Relaxed surfaces of B3N3MgSe (P-3)

Miller indices refer to the conventional cell with roughly a = 4.3 Å, c = 13.7 Å. A slab's termination, or an adsorbate's site, needn't be the most stable one. Unless it was free, the lattice is the bulk crystal's, which may come from another functional.

A (0001) slab (6 B, 2 Mg, 6 N and 2 Se atoms), relaxed in r2SCAN with the first 8 atoms held:
16
Lattice="4.3319 0 0 -2.1659 3.7515 0 0 0 24.6736" pbc="T T F"
Mg 2.166 1.251 9.848
Se 0 2.501 10.367
N 1.444 0 14.067
B 0.722 1.251 14.067
N 3.61 1.25 14.067
B -1.444 2.501 14.067
N 1.444 2.501 14.067
B 0.722 3.751 14.067
Se 2.166 1.251 7.161
Mg 0 2.501 7.683
B 1.444 0 17.509
N 2.888 0 17.51
B -0.722 1.251 17.509
N 0.722 1.25 17.51
N -1.444 2.501 17.51
B 1.444 2.501 17.509

A (0001) slab (6 B, 2 Mg, 6 N and 2 Se atoms), relaxed in r2SCAN:
16
Lattice="4.3319 0 0 -2.1659 3.7515 0 0 0 24.9273" pbc="T T F"
B 1.444 0 7.162
N 0.722 1.251 7.162
B 3.61 1.25 7.162
N -1.444 2.501 7.162
B 1.444 2.501 7.162
N 0.722 3.751 7.162
Se 2.166 1.251 10.863
Mg 0 2.501 11.379
Mg 2.166 1.251 13.548
Se 0 2.501 14.064
N 1.444 0 17.766
B 0.722 1.251 17.765
N 3.61 1.25 17.766
B -1.444 2.501 17.765
N 1.444 2.501 17.766
B 0.722 3.751 17.765
